Relaxed structures from a DFT study of the Σ13 (320) twin boundary in B20 CoSi

They can include metastable forms and reference structures, such as a clean host or a free molecule. Learned potentials proposed many of the starting structures, and made any amorphous part.

One form of the boundary (88 Co and 88 Si atoms), relaxed in r2SCAN:
176
Lattice="4.3824 0 0 0 15.8009 0 0 0 27.2702" pbc="T T T"
Si 1.735 7.333 0.234
Si 0.362 3.155 0.347
Si 2.554 4.746 0.287
Si 3.926 0.568 0.4
Co 2.602 2.411 0.781
Co 3.882 14.101 0.865
Co 1.692 15.675 0.915
Co 0.409 11.574 1.056
Si 1.736 13.409 1.385
Si 2.566 10.832 1.517
Si 0.37 9.247 1.605
Si 3.922 6.644 1.661
Co 2.609 8.495 2.043
Co 3.875 4.373 2.138
Co 0.413 1.847 2.247
Co 1.682 5.943 2.189
Si 1.735 3.678 2.64
Si 2.562 1.099 2.68
Si 0.361 15.307 2.734
Si 3.933 12.721 2.864
Co 2.607 14.549 3.18
Co 3.895 10.476 3.39
Co 1.695 12.028 3.358
Co 0.432 7.932 3.495
Si 2.552 7.183 3.914
Si 1.744 9.795 3.933
Si 0.312 5.54 4.02
Si 3.957 2.993 4.095
Co 3.898 0.737 4.504
Co 2.567 4.811 4.493
Co 1.705 2.281 4.572
Co 0.464 14.042 4.648
Si 1.744 0.039 5.006
Si 2.517 13.234 5.099
Si 3.913 9.083 5.231
Si 0.501 11.69 5.333
Co 3.767 6.869 5.727
Co 1.669 8.429 5.906
Co 2.653 10.89 5.86
Co 0.469 4.164 6.018
Si 1.477 6.199 6.087
Si 2.695 3.292 6.322
Si 3.915 15.159 6.411
Si 0.474 1.879 6.53
Co 2.66 1.088 6.821
Co 3.849 12.993 6.772
Co 3.914 8.988 7.448
Co 2.724 5.093 7.497
Si 1.718 9.779 7.739
Si 2.659 7.259 7.858
Si 3.879 11.192 7.947
Si 0.714 14.099 8.182
Co 1.722 12.065 8.251
Co 0.523 0.528 8.363
Co 3.92 2.99 8.409
Co 2.806 14.77 8.542
Si 1.69 3.79 8.936
Si 2.66 1.182 9.038
Si 4.056 5.333 9.17
Si 0.447 7.94 9.263
Co 1.727 6.141 9.621
Co 0.486 10.182 9.697
Co 2.676 8.637 9.765
Co 4.006 12.712 9.776
Si 2.617 10.893 10.173
Si 1.879 13.44 10.249
Si 0.447 1.895 10.336
Si 4.022 15.083 10.355
Co 1.759 0.032 10.774
Co 2.678 2.576 10.879
Co 0.497 4.127 10.911
Co 3.966 6.649 11.089
Si 2.641 4.821 11.405
Si 1.83 7.406 11.535
Si 4.011 8.999 11.589
Si 0.456 11.578 11.629
Co 1.778 9.748 12.022
Co 2.699 12.273 12.131
Co 0.51 13.843 12.08
Co 3.965 0.594 12.226
Si 2.652 14.545 12.608
Si 1.821 1.346 12.664
Si 4.007 2.931 12.752
Si 0.455 5.508 12.884
Co 1.782 3.673 13.213
Co 2.692 6.2 13.404
Co 0.499 7.775 13.354
Co 3.972 10.312 13.488
Si 2.647 8.468 13.869
Si 1.829 11.055 13.922
Si 4.02 12.646 13.982
Si 0.456 15.233 14.035
Co 1.781 13.39 14.416
Co 0.501 1.7 14.5
Co 2.691 0.126 14.55
Co 3.973 4.227 14.691
Si 2.646 2.392 15.02
Si 1.816 4.969 15.152
Si 4.012 6.554 15.24
Si 0.461 9.157 15.296
Co 1.774 7.306 15.678
Co 2.701 9.858 15.824
Co 0.508 11.428 15.773
Co 3.969 13.954 15.882
Si 2.647 12.123 16.275
Si 1.82 14.702 16.315
Si 4.022 0.494 16.369
Si 0.45 3.08 16.499
Co 1.775 1.252 16.815
Co 2.688 3.773 16.993
Co 0.487 5.324 17.025
Co 3.95 7.869 17.13
Si 1.831 8.618 17.549
Si 2.638 6.006 17.568
Si 4.07 10.261 17.655
Si 0.426 12.808 17.731
Co 1.815 10.99 18.128
Co 0.485 15.064 18.139
Co 2.677 13.519 18.207
Co 3.918 1.759 18.283
Si 2.638 15.762 18.641
Si 1.865 2.567 18.734
Si 0.469 6.718 18.866
Si 3.881 4.11 18.968
Co 0.615 8.932 19.362
Co 1.729 4.911 19.495
Co 2.714 7.372 19.541
Si 2.905 9.602 19.722
Co 3.913 11.637 19.653
Si 0.468 0.642 20.046
Si 1.687 12.509 19.957
Si 3.909 13.922 20.165
Co 0.533 2.808 20.407
Co 1.723 14.713 20.456
Co 0.468 6.812 21.083
Co 1.658 10.708 21.132
Si 2.665 6.022 21.374
Si 1.723 8.542 21.493
Si 0.504 4.609 21.582
Si 3.668 1.702 21.817
Co 2.66 3.736 21.886
Co 0.462 12.811 22.044
Co 3.86 15.273 21.998
Co 1.576 1.031 22.177
Si 2.692 12.011 22.571
Si 1.722 14.619 22.673
Si 0.326 10.468 22.805
Si 3.936 7.861 22.898
Co 3.897 5.619 23.332
Co 2.655 9.66 23.256
Co 0.376 3.089 23.411
Co 1.707 7.164 23.4
Si 1.765 4.908 23.809
Si 2.503 2.361 23.884
Si 0.36 0.718 23.99
Si 3.936 13.906 23.971
Co 2.624 15.769 24.409
Co 3.886 11.674 24.546
Co 1.704 13.225 24.514
Co 0.416 9.152 24.724
Si 1.741 10.98 25.04
Si 0.371 6.802 25.224
Si 2.552 8.395 25.17
Si 3.927 4.223 25.264
Co 3.873 1.958 25.715
Co 2.604 6.053 25.657
Co 1.684 3.528 25.766
Co 0.418 15.207 25.861
Si 1.731 1.256 26.243
Si 2.561 14.454 26.299
Si 0.375 12.87 26.387
Si 3.927 10.292 26.519
Co 2.601 12.128 26.848
Co 3.883 8.026 26.989
Co 1.691 9.601 27.039
Co 0.41 5.489 27.123

One form of the boundary (88 Co and 88 Si atoms), relaxed in r2SCAN:
176
Lattice="4.3824 0 0 0 15.8009 0 0 0 27.3646" pbc="T T T"
Co 3.917 8.03 0.004
Co 0.445 5.485 0.102
Co 1.716 9.616 0.067
Si 2.586 4.738 0.529
Si 1.763 7.338 0.497
Si 0.389 3.149 0.593
Si 3.945 0.572 0.67
Co 2.625 2.407 1.041
Co 3.895 14.113 1.158
Co 1.707 15.685 1.196
Co 0.424 11.595 1.349
Si 1.75 13.424 1.679
Si 2.585 10.851 1.811
Si 3.955 6.646 1.909
Si 0.39 9.271 1.881
Co 2.639 8.514 2.298
Co 3.906 4.368 2.376
Co 1.722 5.944 2.428
Co 0.431 1.849 2.52
Si 1.762 3.67 2.884
Si 2.576 1.105 2.961
Si 0.372 15.313 3.027
Si 3.942 12.733 3.165
Co 2.613 14.559 3.483
Co 0.462 7.951 3.738
Co 3.905 10.485 3.687
Co 1.701 12.035 3.662
Si 2.588 7.213 4.136
Si 0.37 5.538 4.236
Si 1.757 9.798 4.226
Si 3.982 2.982 4.373
Co 2.642 4.782 4.705
Co 3.895 0.746 4.797
Co 1.722 2.303 4.874
Co 0.462 14.058 4.96
Si 1.738 0.068 5.311
Si 2.517 13.244 5.404
Si 3.922 9.065 5.521
Si 0.501 11.7 5.648
Co 3.851 6.82 5.903
Co 1.674 8.409 6.141
Co 2.652 10.891 6.147
Si 1.718 6.113 6.226
Co 0.486 4.18 6.299
Si 2.666 3.465 6.638
Si 3.878 15.18 6.719
Si 0.447 1.92 6.812
Co 2.651 1.147 7.113
Co 3.834 12.998 7.093
Co 3.878 8.913 7.751
Co 0.546 6.331 7.997
Si 1.71 9.713 8.029
Si 2.726 7.053 8.209
Si 3.853 11.144 8.219
Co 1.695 12.035 8.526
Si 0.708 14.124 8.476
Co 3.728 3.129 8.637
Co 0.487 0.579 8.657
Si 1.482 4.203 8.762
Co 2.788 14.816 8.841
Si 2.623 1.252 9.341
Si 3.8 5.277 9.566
Si 0.43 7.893 9.627
Co 0.459 10.152 9.974
Co 3.982 12.712 10.038
Co 1.755 6.099 10.076
Co 2.655 8.616 10.092
Si 2.59 10.881 10.454
Si 1.859 13.443 10.529
Si 0.434 1.936 10.607
Si 3.998 15.11 10.653
Co 1.732 0.044 11.072
Co 0.475 4.108 11.172
Co 2.683 2.542 11.258
Co 3.926 6.636 11.47
Si 2.604 4.781 11.771
Si 1.798 7.418 11.893
Si 3.979 8.994 11.905
Si 0.426 11.579 11.905
Co 1.742 9.753 12.324
Co 2.674 12.276 12.415
Co 0.489 13.843 12.369
Co 3.956 0.574 12.547
Si 2.627 14.544 12.908
Si 1.802 1.326 12.988
Si 3.998 2.913 13.081
Si 0.432 5.486 13.21
Co 1.751 3.651 13.559
Co 2.666 6.185 13.749
Co 0.465 7.771 13.686
Co 3.937 10.316 13.784
Si 2.619 8.463 14.179
Si 1.796 11.063 14.211
Si 3.993 12.652 14.275
Si 0.437 15.229 14.352
Co 1.757 13.394 14.723
Co 0.487 1.688 14.841
Co 2.675 0.116 14.879
Co 3.958 4.206 15.031
Si 2.632 2.377 15.361
Si 1.798 4.949 15.494
Si 3.992 6.53 15.564
Si 0.427 9.155 15.591
Co 1.744 7.287 15.981
Co 2.66 9.856 16.11
Co 0.476 11.433 16.058
Co 3.951 13.952 16.203
Si 2.621 12.131 16.566
Si 1.806 14.696 16.643
Si 4.011 0.487 16.709
Si 0.44 3.068 16.847
Co 1.769 1.241 17.165
Co 2.682 3.766 17.344
Co 0.477 5.316 17.369
Co 3.92 7.85 17.42
Si 1.794 8.588 17.818
Si 2.625 6.003 17.908
Si 4.012 10.263 17.918
Si 0.4 12.819 18.056
Co 1.741 11.019 18.388
Co 0.487 15.055 18.48
Co 3.92 1.742 18.643
Co 2.661 13.498 18.557
Si 2.644 15.733 18.993
Si 1.865 2.557 19.087
Si 0.46 6.736 19.203
Si 3.881 4.101 19.33
Co 0.532 8.981 19.585
Co 1.73 4.91 19.829
Co 2.709 7.392 19.823
Si 2.664 9.688 19.908
Co 3.896 11.621 19.981
Si 1.716 12.336 20.32
Si 0.505 0.62 20.401
Si 3.935 13.881 20.494
Co 0.548 2.803 20.775
Co 1.731 14.654 20.796
Co 0.505 6.888 21.433
Si 2.672 6.088 21.711
Co 3.836 9.47 21.679
Si 0.53 4.657 21.901
Si 1.656 8.748 21.891
Si 3.675 1.677 22.158
Co 2.687 3.766 22.208
Co 0.654 12.671 22.319
Co 3.895 15.222 22.339
Si 2.901 11.598 22.444
Co 1.595 0.985 22.523
Si 1.76 14.549 23.023
Si 0.582 10.524 23.249
Si 3.953 7.908 23.309
Co 0.4 3.088 23.72
Co 3.923 5.649 23.656
Co 1.727 7.185 23.774
Co 2.627 9.702 23.758
Si 1.792 4.92 24.136
Si 2.523 2.358 24.211
Si 0.384 0.69 24.335
Si 3.948 13.865 24.289
Co 2.65 15.757 24.754
Co 3.908 11.692 24.854
Co 1.699 13.258 24.94
Co 0.456 9.164 25.152
Si 1.779 11.02 25.453
Si 3.956 4.222 25.587
Si 0.403 6.807 25.587
Si 2.584 8.383 25.575
Co 2.64 6.047 26.006
Co 3.894 1.958 26.051
Co 1.708 3.525 26.097
Co 0.427 15.227 26.23
Si 1.756 1.257 26.59
Si 2.581 14.475 26.67
Si 0.384 12.888 26.763
Si 3.951 10.315 26.892
Co 2.631 12.149 27.241

One form of the boundary (88 Co and 88 Si atoms), relaxed in r2SCAN:
176
Lattice="4.3824 0 0 0 15.8009 0 0 0 27.2051" pbc="T T T"
Si 1.748 7.322 0.234
Si 0.381 3.142 0.335
Si 2.569 4.729 0.28
Si 3.945 0.566 0.388
Co 2.617 2.398 0.774
Co 3.905 14.101 0.878
Co 1.705 15.673 0.918
Co 0.428 11.568 1.052
Si 1.757 13.41 1.386
Si 2.58 10.826 1.512
Si 0.38 9.24 1.601
Si 3.931 6.634 1.654
Co 2.618 8.49 2.039
Co 3.887 4.363 2.129
Co 0.426 1.838 2.248
Co 1.693 5.934 2.183
Si 1.746 3.673 2.627
Si 2.588 1.101 2.677
Si 3.967 12.721 2.837
Si 0.385 15.305 2.756
Co 2.628 14.551 3.202
Co 3.9 10.477 3.38
Co 1.698 12.014 3.362
Co 0.436 7.924 3.487
Si 2.557 7.177 3.903
Si 1.75 9.78 3.917
Si 0.316 5.538 4.007
Si 3.96 2.993 4.088
Co 3.921 0.728 4.535
Co 2.572 4.814 4.483
Co 1.709 2.299 4.565
Co 0.535 14.028 4.768
Si 1.765 0.087 4.968
Si 2.67 13.142 4.986
Si 3.917 9.074 5.218
Si 0.504 11.655 5.384
Co 3.765 6.868 5.718
Co 2.67 10.875 5.846
Co 1.668 8.427 5.895
Co 0.461 4.185 6.005
Si 1.477 6.208 6.073
Si 2.688 3.318 6.316
Si 0.462 1.917 6.539
Si 3.957 15.24 6.544
Co 2.629 1.131 6.809
Co 3.786 13.05 6.838
Si 1.497 13.935 7.022
Co 3.905 9.004 7.434
Co 2.717 5.113 7.487
Si 1.706 9.784 7.725
Si 2.649 7.275 7.846
Si 3.846 11.209 7.965
Co 1.666 12.065 8.231
Co 0.54 0.534 8.341
Co 3.914 3.021 8.406
Co 2.735 14.866 8.507
Si 1.684 3.809 8.925
Si 2.654 1.22 9.031
Si 4.049 5.348 9.155
Si 0.434 7.948 9.247
Co 1.717 6.155 9.605
Co 2.661 8.651 9.746
Co 0.475 10.183 9.681
Co 3.924 12.685 9.758
Si 1.767 13.495 10.085
Si 2.592 10.906 10.179
Si 4.058 15.042 10.244
Si 0.437 1.897 10.311
Co 1.746 0.04 10.729
Co 2.669 2.587 10.868
Co 0.488 4.132 10.891
Co 3.952 6.659 11.069
Si 2.631 4.828 11.385
Si 1.818 7.417 11.513
Si 3.994 9.009 11.568
Si 0.43 11.602 11.593
Co 1.757 9.754 12.002
Co 0.494 13.852 12.033
Co 2.666 12.298 12.098
Co 3.954 0.583 12.175
Si 2.634 14.549 12.536
Si 1.808 1.337 12.634
Si 3.997 2.925 12.724
Si 0.444 5.512 12.855
Co 1.766 3.671 13.188
Co 0.485 7.779 13.327
Co 2.679 6.206 13.375
Co 3.956 10.323 13.458
Si 2.635 8.478 13.837
Si 1.813 11.072 13.883
Si 4.001 12.659 13.938
Si 0.437 15.235 13.991
Co 1.765 13.403 14.376
Co 2.677 0.128 14.521
Co 0.477 1.7 14.48
Co 3.955 4.233 14.655
Si 2.625 2.39 14.989
Si 1.803 4.975 15.115
Si 4.003 6.561 15.204
Si 0.451 9.167 15.257
Co 1.765 7.311 15.642
Co 0.496 11.438 15.732
Co 2.69 9.867 15.786
Co 3.956 13.963 15.85
Si 2.637 12.128 16.23
Si 1.794 14.7 16.279
Si 3.997 0.496 16.359
Si 0.416 3.079 16.44
Co 1.754 1.25 16.804
Co 2.685 3.787 16.965
Co 0.482 5.324 16.983
Co 3.946 7.877 17.09
Si 2.632 6.021 17.519
Si 1.825 8.624 17.506
Si 4.066 10.263 17.609
Si 0.423 12.808 17.691
Co 1.81 10.986 18.085
Co 0.461 15.073 18.138
Co 2.673 13.502 18.168
Co 3.847 1.773 18.37
Si 1.712 2.659 18.588
Si 2.617 15.714 18.571
Si 0.465 6.727 18.821
Si 3.878 4.146 18.987
Co 0.617 8.933 19.321
Co 1.712 4.926 19.449
Co 2.714 7.374 19.498
Co 3.921 11.616 19.608
Si 2.905 9.593 19.675
Si 1.694 12.483 19.919
Si 0.425 0.561 20.147
Si 3.92 13.884 20.142
Co 0.596 2.751 20.441
Co 1.753 14.67 20.412
Si 2.886 1.866 20.625
Co 0.477 6.796 21.037
Co 1.665 10.688 21.089
Si 2.677 6.017 21.328
Si 1.733 8.526 21.448
Si 0.536 4.592 21.568
Co 2.716 3.736 21.834
Co 3.842 15.267 21.944
Co 0.468 12.78 22.008
Co 1.647 0.935 22.11
Si 2.698 11.992 22.527
Si 1.729 14.581 22.634
Si 3.949 7.852 22.849
Si 0.333 10.453 22.758
Co 2.665 9.646 23.208
Co 3.907 5.618 23.283
Co 1.722 7.15 23.349
Co 0.459 3.116 23.36
Si 2.616 2.306 23.688
Si 0.324 0.759 23.846
Si 1.791 4.895 23.781
Si 3.945 13.904 23.913
Co 2.636 15.76 24.331
Co 3.894 11.668 24.493
Co 1.713 13.214 24.471
Co 0.43 9.142 24.672
Si 1.751 10.973 24.987
Si 2.565 8.383 25.116
Si 3.952 4.199 25.196
Si 0.389 6.792 25.171
Co 3.888 1.948 25.635
Co 2.626 6.047 25.605
Co 1.716 3.503 25.701
Co 0.428 15.218 25.778
Si 1.749 1.252 26.139
Si 2.574 14.463 26.236
Si 0.386 12.876 26.326
Si 3.939 10.289 26.457
Co 2.616 12.13 26.79
Co 3.897 8.022 26.929
Co 1.703 9.594 26.978
Co 0.426 5.477 27.06

The cleaved cell (88 Co and 88 Si atoms, net moment 16.5 μB), relaxed in r2SCAN:
176
Lattice="4.3824 0 0 0 15.8009 0 0 0 40.2702" pbc="T T F"
Co 2.681 5.098 6.868
Co 3.878 9.225 6.907
Si 2.74 7.286 7.12
Si 1.702 9.89 7.064
Si 3.93 11.494 7.241
Si 0.478 14.001 7.324
Co 1.717 12.166 7.778
Co 0.502 0.425 7.881
Co 2.712 14.634 7.921
Co 3.912 2.994 7.995
Si 2.654 1.104 8.143
Si 1.722 3.595 8.179
Si 4.147 5.327 8.387
Si 0.464 7.986 8.491
Co 1.737 6.22 8.947
Co 0.487 10.229 9.083
Co 2.712 8.647 9.18
Co 3.935 12.698 9.223
Si 2.617 10.903 9.557
Si 1.796 13.478 9.649
Si 0.464 1.848 9.719
Si 4.018 15.069 9.699
Co 1.79 0.034 10.126
Co 0.539 4.13 10.195
Co 2.709 2.576 10.293
Co 3.97 6.625 10.372
Si 2.651 4.829 10.709
Si 1.825 7.396 10.883
Si 4.031 8.997 10.968
Si 0.452 11.597 11.047
Co 1.773 9.749 11.385
Co 2.687 12.282 11.548
Co 0.492 13.857 11.488
Co 3.961 0.575 11.586
Si 1.823 1.327 12.031
Si 2.641 14.543 11.988
Si 4.024 2.922 12.116
Si 0.465 5.513 12.212
Co 1.779 3.68 12.534
Co 2.71 6.201 12.736
Co 0.503 7.767 12.708
Co 3.972 10.302 12.87
Si 2.65 8.463 13.231
Si 1.828 11.051 13.308
Si 4.012 12.649 13.377
Si 0.454 15.234 13.419
Co 1.774 13.391 13.81
Co 2.689 0.13 13.929
Co 0.505 1.7 13.865
Co 3.982 4.226 14.032
Si 2.649 2.395 14.381
Si 1.826 4.97 14.494
Si 4.017 6.55 14.591
Si 0.464 9.152 14.669
Co 1.783 7.299 15.032
Co 2.7 9.857 15.201
Co 0.504 11.425 15.155
Co 3.967 13.958 15.269
Si 4.022 0.499 15.743
Si 2.642 12.125 15.657
Si 1.819 14.707 15.694
Si 0.455 3.082 15.855
Co 1.776 1.255 16.186
Co 2.694 3.773 16.346
Co 0.496 5.323 16.375
Co 3.958 7.865 16.49
Si 2.646 6.002 16.923
Si 1.839 8.601 16.911
Si 4.067 10.261 17.027
Si 0.425 12.807 17.109
Co 1.811 10.983 17.528
Co 0.482 15.067 17.516
Co 2.676 13.517 17.585
Co 3.922 1.767 17.653
Si 2.638 15.768 18.013
Si 1.865 2.573 18.097
Si 0.471 6.712 18.224
Si 3.886 4.107 18.329
Co 0.621 8.933 18.721
Co 1.732 4.91 18.85
Co 2.717 7.374 18.898
Co 3.916 11.646 19.028
Si 2.916 9.602 19.099
Si 1.686 12.524 19.341
Si 0.468 0.643 19.412
Si 3.91 13.929 19.539
Co 0.542 2.809 19.782
Co 1.726 14.721 19.83
Co 0.465 6.821 20.44
Co 1.649 10.709 20.488
Si 2.664 6.028 20.732
Si 0.505 4.624 20.93
Si 1.723 8.543 20.858
Si 3.657 1.702 21.171
Co 2.658 3.745 21.242
Co 0.459 12.81 21.42
Co 3.857 15.275 21.372
Co 1.57 1.033 21.549
Si 2.688 12.008 21.941
Si 1.72 14.612 22.046
Si 0.326 10.474 22.173
Si 3.936 7.867 22.258
Co 2.651 9.667 22.617
Co 0.38 3.083 22.743
Co 3.898 5.617 22.685
Co 1.709 7.166 22.754
Si 2.506 2.36 23.243
Si 1.766 4.906 23.161
Si 3.928 13.903 23.347
Si 0.352 0.7 23.359
Co 2.615 15.765 23.78
Co 3.879 11.674 23.924
Co 1.695 13.224 23.895
Co 0.415 9.155 24.084
Si 1.736 10.983 24.415
Si 2.551 8.399 24.528
Si 3.932 4.224 24.613
Si 0.372 6.807 24.576
Co 2.607 6.058 25.001
Co 3.874 1.956 25.069
Co 1.687 3.525 25.115
Co 0.408 15.199 25.239
Si 1.727 1.251 25.601
Si 2.556 14.451 25.679
Si 0.365 12.87 25.776
Si 3.924 10.296 25.89
Co 2.592 12.127 26.238
Co 3.884 8.031 26.342
Co 1.686 9.601 26.405
Co 0.417 5.49 26.46
Si 2.561 4.748 26.893
Si 1.737 7.334 26.852
Si 3.924 0.562 27.04
Si 0.363 3.151 26.962
Co 2.601 2.402 27.4
Co 3.864 14.102 27.534
Co 1.688 15.667 27.562
Co 0.412 11.58 27.736
Si 1.726 13.413 28.059
Si 0.368 9.228 28.239
Si 2.549 10.822 28.154
Si 3.933 6.643 28.282
Co 3.887 4.382 28.722
Co 2.612 8.476 28.684
Co 1.699 5.957 28.783
Co 0.418 1.849 28.885
Si 1.739 3.697 29.223
Si 2.543 1.096 29.302
Si 0.366 15.297 29.387
Si 3.923 12.73 29.561
Co 2.603 14.525 29.898
Co 3.864 10.476 29.977
Co 0.401 7.934 30.144
Co 1.652 12.03 30.075
Si 0.395 5.578 30.622
Si 2.555 7.168 30.572
Si 1.727 9.749 30.551
Si 3.957 3.002 30.713
Co 2.638 4.797 31.047
Co 3.861 0.747 31.09
Co 1.704 2.329 31.187
Co 0.454 14.121 31.323
Si 1.727 0.086 31.779
Si 2.426 13.228 31.883
Si 3.919 9.004 32.127
Si 0.469 11.495 32.091
Co 3.861 6.734 32.349
Co 2.662 10.894 32.275
Co 1.689 8.326 32.389
Co 0.474 4.265 32.492
Si 1.713 6.101 32.946
Si 2.644 3.593 33.03
Si 3.834 15.187 33.15
Si 0.489 1.989 33.206
Co 2.695 1.324 33.363
Co 3.893 12.998 33.402

The cleaved cell (88 Co and 88 Si atoms, net moment 4.2 μB), relaxed in r2SCAN:
176
Lattice="4.3824 0 0 0 15.8009 0 0 0 40.2702" pbc="T T F"
Si 4.027 9.105 6.576
Si 1.727 6.16 7.021
Si 1.141 12.375 7.221
Co 3.935 6.894 7.293
Co 1.754 8.421 7.265
Si 3.047 15.098 7.329
Co 2.83 10.837 7.352
Si 2.794 3.3 7.578
Co 3.433 13.068 7.669
Co 0.576 4.365 7.919
Si 0.614 2.021 8.013
Co 2.819 1.211 8.171
Co 2.838 5.139 8.734
Co 3.945 9.029 8.837
Si 2.518 7.306 9.113
Si 1.759 9.831 9.065
Si 4.019 11.398 9.188
Si 0.456 14.036 9.165
Co 1.808 12.171 9.594
Co 0.489 0.492 9.721
Co 2.672 14.687 9.691
Co 3.884 3.001 9.859
Si 1.699 3.827 10.162
Si 2.649 1.135 10.338
Si 4.088 5.366 10.456
Si 0.452 7.948 10.574
Co 1.765 6.152 10.909
Co 0.508 10.212 10.986
Co 2.695 8.664 11.086
Co 3.967 12.729 11.083
Si 2.647 10.914 11.477
Si 1.816 13.467 11.516
Si 3.991 15.052 11.57
Si 0.443 1.867 11.658
Co 1.747 15.795 12.043
Co 2.668 2.56 12.197
Co 0.509 4.109 12.179
Co 3.973 6.648 12.375
Si 2.652 4.807 12.682
Si 1.836 7.402 12.831
Si 4.025 8.997 12.895
Si 0.452 11.592 12.933
Co 1.775 9.752 13.305
Co 2.689 12.274 13.442
Co 0.489 13.842 13.364
Co 3.951 0.564 13.495
Si 1.808 1.319 13.948
Si 2.635 14.531 13.883
Si 4.006 2.911 14.036
Si 0.459 5.496 14.162
Co 1.776 3.661 14.488
Co 0.502 7.765 14.647
Co 2.697 6.193 14.689
Co 3.97 10.304 14.786
Si 2.648 8.462 15.161
Si 1.824 11.052 15.217
Si 4.009 12.643 15.276
Si 0.444 15.223 15.314
Co 1.768 13.386 15.713
Co 2.682 0.116 15.836
Co 0.493 1.688 15.784
Co 3.971 4.216 15.972
Si 2.639 2.381 16.302
Si 1.815 4.957 16.431
Si 4.015 6.542 16.524
Si 0.46 9.15 16.589
Co 1.777 7.295 16.964
Co 2.695 9.855 17.119
Co 0.5 11.422 17.069
Co 3.961 13.949 17.173
Si 2.637 12.12 17.567
Si 1.812 14.697 17.602
Si 4.014 0.487 17.655
Si 0.446 3.069 17.78
Co 1.768 1.242 18.105
Co 2.685 3.762 18.277
Co 0.488 5.313 18.308
Co 3.954 7.86 18.419
Si 2.64 5.994 18.848
Si 1.836 8.598 18.832
Si 4.063 10.257 18.944
Si 0.42 12.8 19.019
Co 1.807 10.978 19.448
Co 0.476 15.057 19.428
Co 2.671 13.509 19.497
Co 3.916 1.755 19.573
Si 2.631 15.757 19.927
Si 1.858 2.559 20.02
Si 0.468 6.705 20.148
Si 3.88 4.096 20.253
Co 0.619 8.928 20.643
Co 1.728 4.9 20.775
Co 2.713 7.367 20.821
Co 3.911 11.64 20.944
Si 2.915 9.595 21.017
Si 0.46 0.632 21.329
Si 1.68 12.521 21.255
Si 3.903 13.921 21.454
Co 0.536 2.798 21.706
Co 1.72 14.713 21.748
Co 0.462 6.812 22.363
Co 1.642 10.702 22.399
Si 2.661 6.019 22.653
Si 0.501 4.617 22.849
Si 1.722 8.535 22.776
Si 3.65 1.689 23.09
Co 2.654 3.734 23.161
Co 0.454 12.802 23.336
Co 3.852 15.265 23.29
Co 1.562 1.025 23.469
Si 2.683 11.999 23.856
Si 1.716 14.603 23.965
Si 0.321 10.466 24.088
Si 3.931 7.858 24.176
Co 2.646 9.659 24.53
Co 3.892 5.605 24.607
Co 0.375 3.074 24.657
Co 1.705 7.154 24.676
Si 1.76 4.895 25.081
Si 2.502 2.35 25.162
Si 0.347 0.691 25.281
Si 3.924 13.894 25.266
Co 2.612 15.757 25.699
Co 3.875 11.667 25.838
Co 1.691 13.215 25.813
Co 0.412 9.144 25.994
Si 1.732 10.975 26.329
Si 2.551 8.393 26.44
Si 3.925 4.212 26.532
Si 0.364 6.795 26.495
Co 2.6 6.042 26.926
Co 3.866 1.948 26.992
Co 1.679 3.512 27.038
Co 0.41 15.19 27.159
Si 1.721 1.244 27.519
Si 2.553 14.434 27.597
Si 0.366 12.858 27.699
Si 3.929 10.288 27.809
Co 2.59 12.111 28.157
Co 3.882 8.023 28.253
Co 1.694 9.599 28.306
Co 0.415 5.484 28.405
Si 2.541 4.731 28.81
Si 1.733 7.334 28.756
Si 0.359 3.144 28.883
Si 3.924 0.551 28.959
Co 2.604 2.379 29.352
Co 3.864 14.1 29.439
Co 1.684 15.687 29.488
Co 0.405 11.568 29.645
Si 1.727 13.384 29.993
Si 0.385 9.218 30.136
Si 2.545 10.827 30.09
Si 3.941 6.637 30.238
Co 3.842 4.376 30.62
Co 2.627 8.434 30.574
Co 1.678 5.947 30.725
Co 0.401 1.882 30.795
Si 1.702 3.695 31.245
Si 2.545 1.112 31.261
Si 0.374 15.296 31.328
Si 3.949 12.651 31.575
Co 2.622 14.552 31.704
Co 3.861 10.373 31.869
Co 0.464 7.923 32.015
Co 1.722 12.025 31.991
Si 1.704 9.77 32.452
Si 2.628 7.198 32.552
Si 0.409 5.628 32.712
Si 3.91 2.997 32.825
Co 2.631 4.893 32.908
Co 3.841 0.712 33.012
Co 1.671 2.28 33.058
Co 0.436 14.036 33.19
Si 1.694 0.068 33.608
Si 2.605 13.397 33.694
